Relaxed surfaces of Mn5FeGe3 (P63/mcm)

Miller indices refer to the conventional cell with roughly a = 7.2 Å, c = 5.0 Å. A slab's termination, or an adsorbate's site, needn't be the most stable one. Unless it was free, the lattice is the bulk crystal's, which may come from another functional.

A (10-10) slab with H added as an adsorbate (4 Fe, 12 Ge, 1 H and 20 Mn atoms, net moment 0.9 μB), relaxed in RPBE with the first 24 atoms held:
37
Lattice="5.1621 0 0 0 7.4658 0 0 0 25.0808" pbc="T T F"
Ge 3.872 2.207 5.69
Ge 1.291 5.259 5.69
Mn 1.291 2.722 5.909
Mn 3.872 4.743 5.909
Mn 0 0 6.155
Mn 2.581 0 6.155
Ge 1.291 1.168 8.026
Fe 0 3.733 8.018
Fe 2.581 3.733 8.018
Ge 3.872 6.298 8.026
Mn 3.872 1.424 8.203
Mn 1.291 6.042 8.203
Mn 1.291 2.57 10.013
Mn 3.872 4.896 10.013
Mn 0 0 10.26
Mn 2.581 0 10.26
Ge 3.872 2.427 10.407
Ge 1.291 5.039 10.407
Ge 1.291 1.306 12.174
Ge 3.872 6.16 12.174
Mn 0 3.733 12.321
Mn 2.581 3.733 12.321
Mn 3.872 1.163 12.567
Mn 1.291 6.303 12.567
Mn 1.291 2.325 14.372
Mn 3.873 5.188 14.388
Ge 3.872 2.613 14.5
Fe 0.002 0.022 14.581
Fe 2.581 0.021 14.581
Ge 1.292 4.905 14.57
Mn 2.592 3.732 16.425
Mn 5.154 3.732 16.424
Mn 3.873 1.101 16.692
Mn 1.291 6.412 16.691
Ge 1.291 1.481 16.789
Ge 3.873 5.978 16.87
H 3.873 2.876 17.386

A (10-10) slab (4 Fe, 12 Ge and 20 Mn atoms), relaxed in RPBE with the first 24 atoms held:
36
Lattice="5.1621 0 0 0 7.4658 0 0 0 25.0808" pbc="T T F"
Ge 3.872 2.207 5.69
Ge 1.291 5.259 5.69
Mn 1.291 2.722 5.909
Mn 3.872 4.743 5.909
Mn 0 0 6.155
Mn 2.581 0 6.155
Ge 1.291 1.168 8.026
Fe 0 3.733 8.018
Fe 2.581 3.733 8.018
Ge 3.872 6.298 8.026
Mn 3.872 1.424 8.203
Mn 1.291 6.042 8.203
Mn 1.291 2.57 10.013
Mn 3.872 4.896 10.013
Mn 0 0 10.26
Mn 2.581 0 10.26
Ge 3.872 2.427 10.407
Ge 1.291 5.039 10.407
Ge 1.291 1.306 12.174
Ge 3.872 6.16 12.174
Mn 0 3.733 12.321
Mn 2.581 3.733 12.321
Mn 3.872 1.163 12.567
Mn 1.291 6.303 12.567
Mn 1.29 2.309 14.378
Mn 3.872 5.161 14.379
Fe 2.582 0 14.568
Fe 5.161 0 14.568
Ge 3.871 2.57 14.553
Ge 1.29 4.898 14.553
Mn 2.583 3.733 16.428
Mn 5.16 3.734 16.428
Mn 3.871 1.021 16.676
Mn 1.29 6.45 16.674
Ge 1.29 1.522 16.888
Ge 3.871 5.947 16.887

A (10-10) slab with Ge8Mn4 beyond the crystal's formula (8 Fe, 32 Ge and 44 Mn atoms, net moment 19.4 μB), relaxed in r2SCAN:
84
Lattice="5.2764 0 0 0 14.8303 0 0 0 27.0033" pbc="T T F"
Ge 0 0 6.663
Ge 2.638 7.415 6.663
Ge 3.882 2.44 6.943
Ge 1.243 4.975 6.943
Ge 4.033 9.855 6.943
Ge 1.395 12.39 6.943
Mn 1.261 2.36 7.004
Mn 3.899 5.055 7.004
Mn 1.378 9.775 7.004
Mn 4.016 12.47 7.004
Fe 2.638 0 7.231
Fe 0 7.415 7.231
Mn 4.128 1.008 9.016
Mn 1.49 6.407 9.016
Mn 3.787 8.423 9.016
Mn 1.149 13.822 9.016
Mn 5.256 3.633 9.172
Mn 2.618 3.782 9.172
Mn 2.658 11.048 9.172
Mn 0.02 11.197 9.172
Ge 1.443 1.389 9.43
Ge 4.081 6.026 9.43
Ge 1.195 8.804 9.43
Ge 3.834 13.441 9.43
Ge 3.947 2.366 11.173
Ge 1.309 5.049 11.173
Ge 3.967 9.781 11.173
Ge 1.329 12.464 11.173
Mn 0 0 11.428
Mn 2.638 0 11.444
Mn 0 7.415 11.444
Mn 2.638 7.415 11.428
Mn 1.321 2.637 11.594
Mn 3.959 4.779 11.594
Mn 1.317 10.052 11.594
Mn 3.956 12.194 11.594
Ge 1.312 1.074 13.502
Mn 3.946 1.468 13.502
Fe 2.637 3.711 13.502
Fe 5.275 3.704 13.502
Mn 1.308 5.948 13.502
Ge 3.95 6.341 13.502
Ge 1.326 8.489 13.502
Mn 3.968 8.883 13.502
Fe 0.001 11.126 13.502
Fe 2.64 11.119 13.502
Mn 1.33 13.363 13.502
Ge 3.965 13.757 13.502
Mn 1.321 2.637 15.41
Mn 3.959 4.779 15.41
Mn 1.317 10.052 15.41
Mn 3.956 12.194 15.41
Mn 0 0 15.575
Mn 2.638 0 15.559
Mn 0 7.415 15.559
Mn 2.638 7.415 15.575
Ge 3.947 2.366 15.83
Ge 1.309 5.049 15.83
Ge 3.967 9.781 15.83
Ge 1.329 12.464 15.83
Ge 1.443 1.389 17.574
Ge 4.081 6.026 17.574
Ge 1.195 8.804 17.574
Ge 3.834 13.441 17.574
Mn 5.256 3.633 17.832
Mn 2.618 3.782 17.832
Mn 2.658 11.048 17.832
Mn 0.02 11.197 17.832
Mn 4.128 1.008 17.987
Mn 1.49 6.407 17.987
Mn 3.787 8.423 17.987
Mn 1.149 13.822 17.987
Fe 2.638 0 19.773
Fe 0 7.415 19.773
Mn 1.261 2.36 19.999
Mn 3.899 5.055 19.999
Mn 1.378 9.775 19.999
Mn 4.016 12.47 19.999
Ge 3.882 2.44 20.061
Ge 1.243 4.975 20.061
Ge 4.033 9.855 20.061
Ge 1.395 12.39 20.061
Ge 0 0 20.34
Ge 2.638 7.415 20.34

A (10-10) slab with Ge8Mn4 beyond the crystal's formula (8 Fe, 32 Ge and 44 Mn atoms, net moment 19.1 μB), relaxed in r2SCAN:
84
Lattice="7.4151 0 0 0 10.5528 0 0 0 27.0033" pbc="T T F"
Ge 1.428 1.344 6.253
Ge 7.1 8.319 6.526
Ge 7.123 4.927 6.62
Ge 2.813 6.698 6.888
Fe 6.757 0.176 6.991
Mn 4.027 1.343 6.952
Fe 6.773 2.539 7.047
Mn 1.999 3.73 7.1
Ge 4.621 3.928 7.091
Ge 4.6 9.3 7.096
Mn 5.373 6.621 7.219
Mn 1.944 9.5 7.17
Mn 0.815 6.656 8.495
Mn 1.178 1.289 8.857
Mn 6.404 9.134 8.966
Mn 6.285 4.066 9.071
Mn 3.609 5.321 9.095
Mn 3.659 7.922 9.138
Ge 5.97 1.331 9.15
Mn 3.658 10.531 9.323
Mn 3.66 2.691 9.386
Ge 1.295 3.969 9.486
Ge 5.921 6.604 9.63
Ge 1.382 9.223 9.583
Ge 2.13 6.621 10.861
Ge 5.068 9.212 11.141
Ge 2.379 1.28 11.25
Ge 4.996 4.021 11.302
Mn 7.411 0.013 11.395
Mn 7.41 2.644 11.422
Mn 7.336 5.28 11.432
Mn 7.354 7.921 11.415
Mn 4.887 1.244 11.474
Mn 2.556 4.198 11.576
Mn 4.504 6.72 11.662
Mn 2.693 9.026 11.698
Fe 3.662 2.62 13.262
Mn 1.546 6.633 13.304
Fe 3.708 0 13.502
Mn 1.458 1.281 13.536
Ge 6.35 1.337 13.496
Ge 1.094 3.972 13.535
Fe 3.708 5.276 13.502
Ge 6.322 6.58 13.468
Ge 1.065 9.216 13.507
Mn 5.957 9.272 13.467
Mn 5.869 3.919 13.699
Fe 3.754 7.933 13.741
Mn 4.722 1.527 15.305
Mn 2.911 3.833 15.341
Mn 4.859 6.355 15.428
Mn 2.528 9.309 15.529
Mn 0.061 2.632 15.588
Mn 0.079 5.273 15.571
Mn 0.005 7.908 15.582
Mn 0.004 10.54 15.608
Ge 2.419 6.531 15.702
Ge 5.036 9.272 15.753
Ge 2.347 1.341 15.863
Ge 5.286 3.932 16.142
Ge 6.033 1.33 17.42
Ge 1.494 3.949 17.373
Ge 6.12 6.584 17.517
Mn 3.755 7.862 17.618
Mn 3.757 0.022 17.681
Mn 3.756 2.631 17.865
Mn 3.806 5.231 17.908
Mn 1.13 6.487 17.932
Ge 1.445 9.222 17.853
Mn 1.011 1.418 18.037
Mn 6.237 9.264 18.146
Mn 6.6 3.897 18.508
Mn 5.471 1.052 19.833
Mn 2.043 3.932 19.784
Ge 2.815 1.252 19.907
Ge 2.794 6.625 19.912
Mn 5.416 6.823 19.903
Fe 0.642 8.014 19.956
Fe 0.658 10.377 20.013
Ge 4.603 3.855 20.115
Mn 3.389 9.21 20.051
Ge 0.292 5.626 20.383
Ge 0.316 2.234 20.478
Ge 5.987 9.209 20.75

A (10-10) slab with Fe2Ge10Mn4 beyond the crystal's formula (12 Fe, 40 Ge and 54 Mn atoms, net moment 58.7 μB), relaxed in r2SCAN:
106
Lattice="5.2764 0 0 0 14.8303 0 0 0 35.146" pbc="T T F"
Ge 1.319 8.036 7.076
Ge 3.957 6.757 7.226
Ge 1.319 5.803 8.42
Mn 1.319 10.184 8.705
Ge 1.319 12.593 8.864
Ge 3.957 2.737 9.127
Mn 1.319 3.386 9.092
Ge 3.957 10.143 9.071
Mn 2.675 7.847 9.325
Mn 5.24 7.847 9.325
Mn 3.957 5.157 9.357
Fe 0.05 11.43 10.874
Fe 2.589 11.43 10.874
Ge 3.957 13.59 10.944
Mn 1.319 13.845 10.904
Ge 1.319 1.451 10.978
Mn 1.319 5.89 11.014
Mn 3.957 1.211 11.057
Ge 1.319 8.887 11.147
Fe 2.656 3.613 11.308
Fe 5.259 3.613 11.308
Ge 3.957 6.733 11.251
Mn 3.957 9.301 11.484
Mn 3.957 4.956 13.011
Mn 3.957 12.073 13.013
Mn 2.641 0.024 13.235
Mn 5.274 0.024 13.235
Mn 1.319 10.152 13.167
Ge 1.319 12.55 13.202
Ge 3.957 2.458 13.338
Mn 1.319 2.585 13.251
Mn 0.008 7.532 13.316
Mn 2.63 7.532 13.316
Ge 1.319 5.095 13.381
Ge 3.957 9.777 13.786
Ge 3.957 6.106 15.244
Ge 3.957 13.491 15.197
Ge 1.319 1.263 15.348
Ge 1.319 8.779 15.319
Mn 2.643 3.722 15.439
Mn 5.272 3.722 15.439
Mn 3.957 1.122 15.539
Mn 0.013 11.176 15.539
Mn 2.625 11.176 15.539
Mn 1.319 13.666 15.543
Mn 1.319 6.337 15.614
Mn 3.957 8.47 15.773
Ge 3.957 2.572 17.55
Ge 1.319 4.767 17.522
Mn 3.957 5.141 17.523
Mn 3.957 12.573 17.54
Fe 0 0 17.573
Fe 2.638 0 17.573
Mn 1.319 2.257 17.606
Fe 0 7.415 17.573
Fe 2.638 7.415 17.573
Mn 1.319 9.689 17.623
Ge 3.957 10.063 17.624
Ge 1.319 12.258 17.596
Mn 1.319 6.36 19.373
Mn 3.957 8.494 19.532
Mn 3.957 1.164 19.603
Mn 2.651 3.655 19.607
Mn 5.264 3.655 19.607
Mn 1.319 13.708 19.607
Mn 0.004 11.108 19.707
Mn 2.634 11.108 19.707
Ge 3.957 6.051 19.827
Ge 3.957 13.568 19.798
Ge 1.319 1.339 19.949
Ge 1.319 8.724 19.902
Ge 1.319 5.053 21.36
Mn 2.646 7.298 21.83
Mn 5.268 7.298 21.83
Ge 3.957 9.735 21.765
Ge 1.319 12.373 21.808
Ge 3.957 2.28 21.944
Mn 3.957 12.245 21.895
Mn 0.003 14.806 21.911
Mn 2.635 14.806 21.911
Mn 3.957 4.678 21.979
Mn 1.319 2.757 22.133
Mn 1.319 9.875 22.135
Mn 1.319 5.529 23.662
Fe 0.018 11.217 23.838
Fe 2.621 11.217 23.838
Ge 1.319 8.097 23.895
Ge 3.957 5.944 23.999
Mn 3.957 8.94 24.132
Mn 1.319 13.62 24.089
Mn 3.957 0.985 24.242
Ge 1.319 1.24 24.202
Ge 3.957 13.379 24.168
Fe 2.688 3.4 24.272
Fe 5.227 3.4 24.272
Mn 0.036 6.983 25.821
Mn 2.602 6.983 25.821
Mn 1.319 9.673 25.789
Ge 1.319 12.093 26.019
Ge 1.319 4.688 26.075
Mn 3.957 11.445 26.054
Ge 3.957 2.237 26.282
Mn 3.957 4.647 26.441
Ge 3.957 9.027 26.726
Ge 1.319 8.074 27.92
Ge 3.957 6.794 28.07

A (10-10) slab with Ge16Mn14 beyond the crystal's formula (6 Fe, 34 Ge and 44 Mn atoms, net moment 13.4 μB), relaxed in r2SCAN:
84
Lattice="7.4151 0 0 0 10.5528 0 0 0 27.0033" pbc="T T F"
Ge 0 7.915 6.306
Ge 0.101 0.28 6.592
Ge 7.314 4.996 6.592
Mn 5.084 1.229 6.954
Ge 2.462 1.364 6.975
Ge 4.953 3.912 6.975
Mn 2.331 4.048 6.954
Ge 2.825 6.687 6.978
Ge 4.59 9.142 6.978
Mn 5.459 6.617 7.215
Mn 1.956 9.212 7.215
Fe 0 2.638 7.446
Mn 0.902 6.659 8.683
Mn 6.513 9.171 8.683
Mn 1.093 1.097 9.092
Mn 6.322 4.179 9.092
Mn 3.701 5.284 9.122
Mn 3.714 10.546 9.122
Mn 3.708 7.915 9.162
Mn 3.708 2.638 9.27
Ge 6.082 1.356 9.375
Ge 1.333 3.92 9.375
Ge 5.978 6.662 9.628
Ge 1.437 9.167 9.628
Ge 2.24 6.592 10.973
Ge 5.175 9.237 10.973
Ge 2.409 1.27 11.275
Ge 5.006 4.007 11.275
Mn 7.396 5.279 11.424
Mn 0 7.915 11.416
Mn 0.019 10.551 11.424
Mn 4.86 1.185 11.54
Mn 0 2.638 11.454
Mn 2.555 4.091 11.54
Mn 4.606 6.772 11.688
Mn 2.809 9.057 11.688
Fe 3.708 2.638 13.267
Mn 1.506 6.605 13.376
Mn 5.909 9.224 13.376
Fe 3.708 0 13.502
Ge 6.334 1.314 13.526
Ge 1.082 3.962 13.526
Fe 3.708 5.276 13.502
Ge 6.334 6.591 13.477
Ge 1.082 9.239 13.477
Mn 1.506 1.328 13.627
Mn 5.909 3.948 13.627
Fe 3.708 7.915 13.737
Mn 4.606 1.495 15.315
Mn 2.809 3.781 15.315
Mn 4.86 6.462 15.463
Mn 0 7.915 15.549
Mn 2.555 9.368 15.463
Mn 7.396 0.002 15.579
Mn 0 2.638 15.587
Mn 0.019 5.274 15.579
Ge 2.409 6.546 15.728
Ge 5.006 9.283 15.728
Ge 2.24 1.316 16.03
Ge 5.175 3.961 16.03
Ge 5.978 1.386 17.375
Ge 1.437 3.891 17.375
Ge 6.082 6.632 17.628
Ge 1.333 9.197 17.628
Mn 3.708 7.915 17.734
Mn 3.708 2.638 17.841
Mn 3.701 0.007 17.881
Mn 3.714 5.269 17.881
Mn 1.093 6.374 17.912
Mn 6.322 9.456 17.912
Mn 0.902 1.382 18.321
Mn 6.513 3.894 18.321
Fe 0 7.915 19.558
Mn 5.459 1.341 19.788
Mn 1.956 3.936 19.788
Ge 2.825 1.411 20.025
Ge 4.59 3.865 20.025
Mn 5.084 6.505 20.049
Ge 2.462 6.641 20.028
Ge 4.953 9.188 20.028
Mn 2.331 9.324 20.049
Ge 0.101 5.557 20.411
Ge 7.314 10.273 20.411
Ge 0 2.638 20.698

A (10-10) slab with Ge8Mn8 beyond the crystal's formula (4 Fe, 20 Ge and 28 Mn atoms), relaxed in r2SCAN:
52
Lattice="5.2764 0 0 0 7.4151 0 0 0 33.3649" pbc="T T F"
Ge 1.319 0.591 7.198
Ge 3.957 6.824 7.198
Mn 1.319 2.595 8.896
Mn 3.957 4.82 8.896
Ge 3.957 2.295 9.238
Ge 1.319 5.12 9.238
Mn 0 0 9.343
Mn 2.638 0 9.343
Ge 1.319 1.325 11.25
Ge 3.957 6.09 11.25
Mn 0 3.708 11.378
Mn 2.638 3.708 11.378
Mn 3.957 1.165 11.54
Mn 1.319 6.251 11.54
Fe 0 0 13.411
Fe 2.638 0 13.411
Ge 3.957 2.652 13.51
Ge 1.319 4.763 13.51
Mn 1.319 2.235 13.553
Mn 3.957 5.18 13.553
Mn 3.957 1.028 15.353
Mn 1.319 6.387 15.353
Mn 0 3.708 15.597
Mn 2.638 3.708 15.597
Ge 1.319 1.36 15.861
Ge 3.957 6.055 15.861
Ge 3.957 2.347 17.515
Ge 1.319 5.068 17.515
Mn 0 0 17.78
Mn 2.638 0 17.78
Mn 1.319 2.679 18.023
Mn 3.957 4.736 18.023
Mn 3.957 1.472 19.823
Mn 1.319 5.943 19.823
Ge 1.319 1.056 19.866
Ge 3.957 6.359 19.866
Fe 0 3.708 19.965
Fe 2.638 3.708 19.965
Mn 1.319 2.543 21.837
Mn 3.957 4.872 21.837
Mn 0 0 21.997
Mn 2.638 0 21.997
Ge 3.957 2.383 22.125
Ge 1.319 5.032 22.125
Mn 0 3.708 24.033
Mn 2.638 3.708 24.033
Ge 1.319 1.413 24.138
Ge 3.957 6.003 24.138
Mn 3.957 1.112 24.48
Mn 1.319 6.303 24.48
Ge 3.957 3.116 26.178
Ge 1.319 4.299 26.178

A (10-10) slab with Fe6Ge4Mn2 beyond the crystal's formula (14 Fe, 28 Ge and 42 Mn atoms, net moment 27.9 μB), relaxed in r2SCAN:
84
Lattice="7.4151 0 0 0 10.5528 0 0 0 27.0033" pbc="T T F"
Ge 5.317 3.966 6.82
Ge 5.294 9.239 6.834
Ge 2.251 1.263 6.9
Mn 4.885 1.305 6.873
Mn 2.669 3.98 6.853
Mn 4.884 6.613 6.876
Ge 2.249 6.681 6.899
Fe 2.73 9.251 7.128
Fe 0.047 0.017 7.425
Fe 0.03 2.611 7.424
Fe 0.031 5.328 7.437
Fe 0.044 7.918 7.413
Mn 3.718 0.012 9.141
Mn 3.748 2.648 9.143
Ge 1.355 3.975 9.124
Mn 3.725 7.922 9.125
Ge 6.144 1.32 9.188
Mn 3.744 5.285 9.166
Ge 6.144 6.605 9.191
Ge 1.312 9.251 9.192
Mn 1.256 1.355 9.288
Mn 6.237 3.957 9.251
Mn 1.258 6.618 9.292
Mn 6.214 9.232 9.251
Mn 2.459 3.925 11.346
Ge 4.912 3.967 11.344
Ge 4.915 9.246 11.344
Mn 0.011 0.001 11.431
Ge 2.531 1.297 11.376
Mn 4.969 1.327 11.373
Mn 0.002 2.637 11.444
Mn 0.01 5.279 11.431
Ge 2.533 6.574 11.38
Mn 4.971 6.622 11.376
Mn 0.007 7.913 11.448
Mn 2.474 9.201 11.372
Fe 3.708 0 13.502
Mn 1.325 1.314 13.51
Ge 6.219 1.326 13.507
Fe 3.704 2.643 13.497
Ge 1.199 3.951 13.488
Mn 6.09 3.961 13.49
Fe 3.708 5.276 13.502
Mn 1.325 6.592 13.513
Ge 6.216 6.602 13.515
Fe 3.711 7.91 13.507
Ge 1.197 9.226 13.496
Mn 6.09 9.239 13.493
Mn 4.941 1.351 15.632
Mn 7.408 2.64 15.555
Mn 2.444 3.931 15.627
Ge 4.882 3.979 15.623
Mn 7.405 5.274 15.572
Mn 7.413 7.916 15.56
Mn 2.446 9.226 15.631
Ge 4.884 9.256 15.627
Mn 7.404 10.551 15.573
Ge 2.5 1.307 15.659
Ge 2.503 6.585 15.659
Mn 4.956 6.628 15.658
Mn 6.157 3.935 17.711
Mn 6.159 9.198 17.715
Mn 1.201 1.321 17.752
Ge 6.103 1.302 17.811
Ge 1.271 3.948 17.812
Mn 3.672 5.268 17.838
Mn 1.178 6.596 17.752
Ge 1.272 9.233 17.816
Mn 3.69 2.631 17.878
Ge 6.06 6.578 17.879
Mn 3.667 7.905 17.861
Mn 3.697 10.541 17.862
Fe 7.371 2.635 19.59
Fe 7.385 5.225 19.566
Fe 7.385 7.942 19.579
Fe 7.368 10.535 19.578
Fe 4.685 1.302 19.876
Mn 2.532 3.94 20.127
Ge 5.166 3.872 20.104
Mn 2.53 9.248 20.131
Ge 5.165 9.289 20.103
Ge 2.121 1.314 20.169
Ge 2.099 6.587 20.183
Mn 4.746 6.573 20.15

A (10-10) slab with Fe4Ge2 beyond the crystal's formula (8 Fe, 14 Ge and 20 Mn atoms, net moment 12.7 μB), relaxed in r2SCAN:
42
Lattice="5.2764 0 0 0 7.4151 0 0 0 27.0033" pbc="T T F"
Ge 1.319 5.363 6.798
Ge 3.957 2.309 6.94
Mn 3.957 4.94 6.879
Fe 1.319 2.805 7.105
Fe 2.679 0.077 7.42
Fe 5.235 0.077 7.42
Ge 1.319 1.354 9.145
Mn 2.642 3.753 9.124
Mn 5.273 3.753 9.124
Ge 3.957 6.174 9.2
Mn 1.319 6.251 9.238
Mn 3.957 1.285 9.314
Mn 1.319 2.473 11.346
Ge 1.319 4.922 11.328
Mn 2.641 0.014 11.441
Mn 5.274 0.014 11.441
Ge 3.957 2.544 11.397
Mn 3.957 4.978 11.372
Ge 1.319 1.204 13.487
Mn 3.957 1.324 13.524
Fe 0 3.708 13.502
Fe 2.638 3.708 13.502
Mn 1.319 6.091 13.48
Ge 3.957 6.211 13.516
Mn 1.319 2.437 15.631
Ge 1.319 4.871 15.607
Mn 0.003 7.402 15.562
Mn 2.636 7.402 15.562
Ge 3.957 2.493 15.676
Mn 3.957 4.942 15.657
Mn 1.319 6.13 17.689
Ge 1.319 1.241 17.803
Mn 3.957 1.164 17.766
Mn 0.003 3.662 17.879
Mn 2.635 3.662 17.879
Ge 3.957 6.061 17.859
Fe 0.041 7.338 19.584
Fe 2.597 7.338 19.584
Fe 3.957 4.61 19.898
Mn 1.319 2.475 20.124
Ge 1.319 5.106 20.063
Ge 3.957 2.053 20.205
